Relaxed structures: Pm-3m AuZn(100) on Fm-3m PbS(100)

9 cells of AuZn(100) on 5 of PbS(100), with [001] along [01-3]; the film is strained by −0.2% and −0.2% in the plane and +0.6% along its normal. The learned potential PET-MAD placed the film on the substrate, for up to three pairs of terminations. DFT then relaxed up to 6 Å on each side of the interface, with the rest of the substrate held and the rest of the film rigid, and the same atoms of each slab alone.

The interface (36 Au, 40 Pb, 40 S and 36 Zn atoms), relaxed in r2SCAN+rVV10:
152
Lattice="4.2033 8.4066 0 -8.4066 4.2033 0 0 0 48" pbc="T T F"
Pb -2.097 2.104 6.866
S -8.4 4.211 6.912
S -4.197 4.211 6.912
S 0.006 4.211 6.912
Pb -6.3 6.307 6.866
Pb -2.097 6.307 6.866
Pb 2.106 6.307 6.866
S -4.197 8.414 6.912
S 0.006 8.414 6.912
Pb -2.097 10.511 6.866
S -2.096 2.099 9.643
S -6.3 6.302 9.643
S -2.096 6.302 9.643
S 2.107 6.302 9.643
S -2.096 10.505 9.643
Pb -4.201 4.201 9.687
Pb 0.003 4.201 9.687
Pb -4.201 8.404 9.687
Pb 0.003 8.404 9.687
Pb -4.201 12.607 9.687
S 0 0 12.796
Pb -2.102 2.102 12.796
S -4.203 4.203 12.796
S 0 4.203 12.796
Pb -6.305 6.305 12.796
Pb -2.102 6.305 12.796
Pb 2.102 6.305 12.796
S -4.203 8.407 12.796
S 0 8.407 12.796
Pb -2.102 10.508 12.796
Pb 0 0 15.768
S -2.102 2.102 15.768
Pb -4.203 4.203 15.768
Pb 0 4.203 15.768
S -6.305 6.305 15.768
S -2.102 6.305 15.768
S 2.102 6.305 15.768
Pb -4.203 8.407 15.768
Pb 0 8.407 15.768
S -2.102 10.508 15.768
S 0 0 18.741
Pb -2.102 2.102 18.741
S -4.203 4.203 18.741
S 0 4.203 18.741
Pb -6.305 6.305 18.741
Pb -2.102 6.305 18.741
Pb 2.102 6.305 18.741
S -4.203 8.407 18.741
S 0 8.407 18.741
Pb -2.102 10.508 18.741
Pb 0 0 21.713
S -2.102 2.102 21.713
Pb -4.203 4.203 21.713
Pb 0 4.203 21.713
S -6.305 6.305 21.713
S -2.102 6.305 21.713
S 2.102 6.305 21.713
Pb -4.203 8.407 21.713
Pb 0 8.407 21.713
S -2.102 10.508 21.713
Pb -2.102 2.12 24.628
S -4.21 4.207 24.631
Pb -2.118 6.31 24.617
S 0.007 4.191 24.696
Pb -6.35 6.3 24.655
Pb 2.107 6.286 24.731
S -4.186 8.405 24.675
S -0.007 8.406 24.73
Pb -2.119 10.498 24.672
S 0.002 0.011 24.762
S -2.142 2.186 27.551
Pb -4.267 4.239 27.624
S -2.069 6.324 27.586
S 2.115 6.265 27.586
S -6.374 6.256 27.706
Pb 0.005 8.366 27.677
Pb 0.035 4.218 27.755
Pb 4.041 8.419 27.823
Pb -4.24 8.48 27.76
S -2.022 10.477 27.758
Zn -2.333 2.449 29.877
Zn -2.472 6.305 29.854
Zn -6.736 5.979 30.008
Zn -1.824 10.188 30.125
Zn -4.195 4.493 30.514
Zn 1.063 8.47 30.513
Zn 0.042 5.955 30.625
Au -3.698 8.433 30.649
Zn 2.203 4.472 30.748
Zn -4.263 10.86 30.727
Au -0.652 0.695 30.924
Au -0.143 3.443 30.872
Au -6.486 3.894 31.704
Au -1.179 7.982 31.713
Au -4.031 2.234 31.784
Au -5.197 6.518 31.985
Au -2.155 5.114 32.093
Au 2.011 6.674 32.112
Zn -1.656 2.756 33.058
Zn -7.505 5.98 33.151
Zn -1.879 10.093 33.31
Zn -4.394 4.43 33.402
Zn -3.124 7.379 33.393
Zn 1.098 8.754 33.416
Zn -4.319 11.642 33.415
Zn -0.17 5.965 33.51
Zn -5.874 8.665 33.451
Au -0.968 1.041 34.943
Au -3.759 2.408 34.943
Au 0.378 3.757 34.867
Au -6.514 3.864 34.927
Au -5.209 6.574 34.946
Au -1.007 8.064 34.944
Au -2.336 5.209 34.971
Au 1.887 6.643 35.017
Au -3.795 9.44 34.952
Zn -1.666 3.121 36.496
Zn -4.469 4.522 36.496
Zn -7.271 5.923 36.496
Zn -0.265 5.923 36.496
Zn -3.067 7.324 36.496
Zn -5.87 8.725 36.496
Zn 1.136 8.725 36.496
Zn -1.666 10.126 36.496
Zn -4.469 11.527 36.496
Au -0.964 1.02 38.047
Au -3.766 2.421 38.047
Au -6.568 3.822 38.047
Au 0.437 3.822 38.047
Au -2.365 5.223 38.047
Au -5.167 6.624 38.047
Au 1.838 6.624 38.047
Au -0.964 8.025 38.047
Au -3.766 9.426 38.047
Zn -1.668 3.117 39.705
Zn -4.47 4.518 39.705
Zn -7.272 5.919 39.705
Zn -0.267 5.919 39.705
Zn -3.069 7.32 39.705
Zn -5.871 8.721 39.705
Zn 1.135 8.721 39.705
Zn -1.668 10.122 39.705
Zn -4.47 11.523 39.705
Au -0.969 1.012 41.125
Au -3.771 2.413 41.125
Au -6.573 3.814 41.125
Au 0.432 3.814 41.125
Au -2.37 5.216 41.125
Au -5.172 6.617 41.125
Au 1.834 6.617 41.125
Au -0.969 8.018 41.125
Au -3.771 9.419 41.125

The strained slab of Pm-3m AuZn(100) alone (36 Au and 36 Zn atoms), relaxed in r2SCAN+rVV10:
72
Lattice="4.2033 8.4066 0 -8.4066 4.2033 0 0 0 25.6" pbc="T T F"
Zn -3.353 9.656 7.101
Zn -7.217 3.833 7.203
Zn 3.059 7.015 7.275
Au -0.867 10.49 7.635
Zn 2.24 4.581 7.729
Zn -0.04 6.049 7.896
Zn -4.61 4.541 7.954
Au -6.529 6.218 8.102
Zn 0.841 8.618 8.124
Zn -2.627 2.785 8.229
Zn -4.152 7.104 8.19
Au -1.704 7.916 8.234
Au -0.84 0.877 8.567
Au -0.107 3.692 8.909
Au -2.418 5.288 9.084
Au 1.922 6.592 9.571
Au -3.887 9.438 9.649
Au -6.522 3.563 9.684
Zn -1.214 9.694 10.273
Zn -6.112 8.247 10.401
Zn -7.443 5.898 10.657
Zn -1.749 3.081 10.828
Zn -4.381 4.611 10.755
Zn -0.346 5.893 10.767
Zn -3.004 7.268 10.812
Zn 1.275 8.837 10.787
Zn -4.493 11.615 11.009
Au -3.895 2.421 12.218
Au 0.46 3.82 12.319
Au -5.209 6.644 12.253
Au -0.937 8.042 12.305
Au -0.957 1.085 12.409
Au -2.355 5.21 12.399
Au 1.782 6.583 12.421
Au -6.522 3.856 12.464
Au -3.757 9.402 12.462
Zn -1.663 3.126 13.903
Zn -4.465 4.527 13.903
Zn -7.267 5.928 13.903
Zn -0.262 5.928 13.903
Zn -3.064 7.329 13.903
Zn -5.866 8.73 13.903
Zn 1.139 8.73 13.903
Zn -1.663 10.132 13.903
Zn -4.465 11.533 13.903
Au -0.96 1.025 15.453
Au -3.763 2.426 15.453
Au -6.565 3.827 15.453
Au 0.441 3.827 15.453
Au -2.362 5.228 15.453
Au -5.164 6.629 15.453
Au 1.842 6.629 15.453
Au -0.96 8.03 15.453
Au -3.763 9.432 15.453
Zn -1.664 3.122 17.112
Zn -4.467 4.523 17.112
Zn -7.269 5.924 17.112
Zn -0.263 5.924 17.112
Zn -3.065 7.325 17.112
Zn -5.868 8.726 17.112
Zn 1.138 8.726 17.112
Zn -1.664 10.127 17.112
Zn -4.467 11.529 17.112
Au -0.965 1.018 18.532
Au -3.767 2.419 18.532
Au -6.57 3.82 18.532
Au 0.436 3.82 18.532
Au -2.366 5.221 18.532
Au -5.169 6.622 18.532
Au 1.837 6.622 18.532
Au -0.965 8.023 18.532
Au -3.767 9.424 18.532

The interface (36 Au, 40 Pb, 40 S and 36 Zn atoms), relaxed in r2SCAN+rVV10:
152
Lattice="4.2033 8.4066 0 -8.4066 4.2033 0 0 0 48" pbc="T T F"
Pb -2.097 2.104 6.905
Pb -6.3 6.307 6.905
Pb -2.097 6.307 6.905
Pb 2.106 6.307 6.905
Pb -2.097 10.511 6.905
S -8.4 4.211 6.951
S -4.197 4.211 6.951
S 0.006 4.211 6.951
S -4.197 8.414 6.951
S 0.006 8.414 6.951
S -2.096 2.099 9.682
Pb -4.201 4.201 9.726
Pb 0.003 4.201 9.726
S -6.3 6.302 9.682
S -2.096 6.302 9.682
S 2.107 6.302 9.682
Pb -4.201 8.404 9.726
Pb 0.003 8.404 9.726
S -2.096 10.505 9.682
Pb -4.201 12.607 9.726
S 0 0 12.835
Pb -2.102 2.102 12.835
S -4.203 4.203 12.835
S 0 4.203 12.835
Pb -6.305 6.305 12.835
Pb -2.102 6.305 12.835
Pb 2.102 6.305 12.835
S -4.203 8.407 12.835
S 0 8.407 12.835
Pb -2.102 10.508 12.835
Pb 0 0 15.807
S -2.102 2.102 15.807
Pb -4.203 4.203 15.807
Pb 0 4.203 15.807
S -6.305 6.305 15.807
S -2.102 6.305 15.807
S 2.102 6.305 15.807
Pb -4.203 8.407 15.807
Pb 0 8.407 15.807
S -2.102 10.508 15.807
S 0 0 18.779
Pb -2.102 2.102 18.779
S -4.203 4.203 18.779
S 0 4.203 18.779
Pb -6.305 6.305 18.779
Pb -2.102 6.305 18.779
Pb 2.102 6.305 18.779
S -4.203 8.407 18.779
S 0 8.407 18.779
Pb -2.102 10.508 18.779
Pb 0 0 21.751
S -2.102 2.102 21.751
Pb -4.203 4.203 21.751
Pb 0 4.203 21.751
S -6.305 6.305 21.751
S -2.102 6.305 21.751
S 2.102 6.305 21.751
Pb -4.203 8.407 21.751
Pb 0 8.407 21.751
S -2.102 10.508 21.751
Pb -2.113 2.087 24.739
S -8.393 4.196 24.729
Pb -6.296 6.325 24.738
Pb -2.087 6.299 24.71
Pb 2.123 6.272 24.742
Pb -2.06 10.508 24.743
S -4.191 4.188 24.753
S 0.025 4.193 24.756
S -4.197 8.404 24.752
S 0.02 8.409 24.752
S -2.076 6.295 27.455
S -2.135 2.042 27.685
Pb -8.387 4.195 27.658
Pb -4.114 4.229 27.745
S 2.178 6.228 27.688
S -6.32 6.359 27.684
Pb -4.144 8.329 27.749
S -2.004 10.542 27.688
Pb -0.004 4.26 27.751
Pb -0.045 8.369 27.752
Au -2.505 1.506 30.201
Au 2.759 5.822 30.202
Au -6.81 6.739 30.201
Au -1.548 11.068 30.204
Au -2.632 8.285 30.447
Au -8.329 4.177 30.509
Au -1.422 4.274 30.462
Au -4.035 5.665 30.457
Au -0.02 6.89 30.454
Zn -3.604 3.408 31.695
Zn 0.851 4.698 31.668
Zn -4.898 7.862 31.665
Zn -0.447 9.153 31.683
Zn -0.515 2.169 31.808
Zn -6.132 4.763 31.818
Zn 2.08 7.804 31.807
Zn -3.534 10.384 31.806
Zn -2.026 6.282 32.029
Au -2.68 1.47 33.391
Au 2.787 5.62 33.377
Au -6.831 6.942 33.375
Au -1.366 11.085 33.392
Au -1.322 4.149 33.485
Au -8.329 4.174 33.455
Au -4.153 5.59 33.486
Au 0.11 6.967 33.48
Au -2.719 8.409 33.483
Zn -0.58 2.068 34.981
Zn -3.463 3.475 34.972
Zn -6.233 4.844 34.98
Zn 0.789 4.836 34.973
Zn -2.021 6.279 34.997
Zn -4.832 7.724 34.971
Zn 2.187 7.713 34.982
Zn -0.578 9.081 34.972
Zn -3.463 10.487 34.983
Au -2.722 1.375 36.56
Au -5.525 2.776 36.56
Au -8.327 4.177 36.56
Au -1.321 4.177 36.56
Au -4.123 5.578 36.56
Au -6.926 6.979 36.56
Au 0.08 6.979 36.56
Au -2.722 8.38 36.56
Au -5.525 9.781 36.56
Zn -0.62 2.076 38.103
Zn -3.422 3.477 38.103
Zn -6.224 4.878 38.103
Zn 0.781 4.878 38.103
Zn -2.021 6.279 38.103
Zn -4.823 7.68 38.103
Zn 2.182 7.681 38.103
Zn -0.62 9.082 38.103
Zn -3.422 10.483 38.103
Au -2.723 1.374 39.718
Au -5.525 2.775 39.718
Au -8.328 4.176 39.718
Au -1.322 4.176 39.718
Au -4.124 5.577 39.718
Au -6.926 6.978 39.718
Au 0.079 6.978 39.718
Au -2.723 8.379 39.718
Au -5.525 9.78 39.718
Zn -0.621 2.076 41.102
Zn -3.423 3.477 41.102
Zn -6.226 4.878 41.102
Zn 0.78 4.878 41.102
Zn -2.022 6.279 41.102
Zn -4.825 7.68 41.102
Zn 2.181 7.68 41.102
Zn -0.621 9.081 41.102
Zn -3.423 10.482 41.102

The strained slab of Pm-3m AuZn(100) alone (36 Au and 36 Zn atoms), relaxed in r2SCAN+rVV10:
72
Lattice="4.2033 8.4066 0 -8.4066 4.2033 0 0 0 24" pbc="T T F"
Au -6.807 6.66 6.643
Au -8.109 4.068 6.664
Au -1.577 4.101 6.677
Au -4.048 5.707 6.709
Au 0.362 7.041 6.687
Au -2.861 8.446 6.676
Au -5.452 9.941 6.688
Au 1.3 9.854 6.695
Au -1.397 11.01 6.67
Zn 0.76 4.689 7.718
Zn -0.636 2.007 7.921
Zn -1.851 6.368 7.94
Zn -4.922 7.755 8.099
Zn 2.333 7.85 8.124
Zn -0.69 8.968 8.137
Zn -3.598 3.513 8.155
Zn -6.067 4.744 8.197
Zn -3.431 10.462 8.286
Au -2.709 1.434 9.749
Au -1.273 4.189 9.651
Au 2.763 5.574 9.725
Au -4.031 5.674 9.74
Au 0.136 6.901 9.707
Au -6.995 7.001 9.69
Au -8.268 4.275 9.786
Au -2.724 8.315 9.791
Au -1.315 11.079 9.849
Zn -0.63 2.114 11.294
Zn -3.391 3.524 11.254
Zn 0.762 4.85 11.3
Zn -6.158 4.908 11.253
Zn -1.962 6.245 11.286
Zn -4.867 7.693 11.266
Zn 2.197 7.697 11.251
Zn -0.575 9.006 11.28
Zn -3.485 10.47 11.258
Au -2.714 1.372 12.851
Au -5.516 2.773 12.851
Au -8.318 4.174 12.851
Au -1.312 4.174 12.851
Au -4.115 5.575 12.851
Au -6.917 6.976 12.851
Au 0.089 6.976 12.851
Au -2.714 8.377 12.851
Au -5.516 9.778 12.851
Zn -0.611 2.073 14.393
Zn -3.413 3.474 14.393
Zn -6.215 4.875 14.393
Zn 0.79 4.875 14.393
Zn -2.012 6.276 14.393
Zn -4.814 7.678 14.393
Zn 2.191 7.678 14.393
Zn -0.611 9.079 14.393
Zn -3.413 10.48 14.393
Au -2.714 1.371 16.008
Au -5.516 2.772 16.008
Au -8.319 4.173 16.008
Au -1.313 4.173 16.008
Au -4.115 5.574 16.008
Au -6.918 6.975 16.008
Au 0.088 6.975 16.008
Au -2.714 8.376 16.008
Au -5.516 9.777 16.008
Zn -0.612 2.073 17.393
Zn -3.415 3.474 17.393
Zn -6.217 4.875 17.393
Zn 0.789 4.875 17.393
Zn -2.014 6.276 17.393
Zn -4.816 7.677 17.393
Zn 2.19 7.677 17.393
Zn -0.613 9.078 17.393
Zn -3.415 10.479 17.393
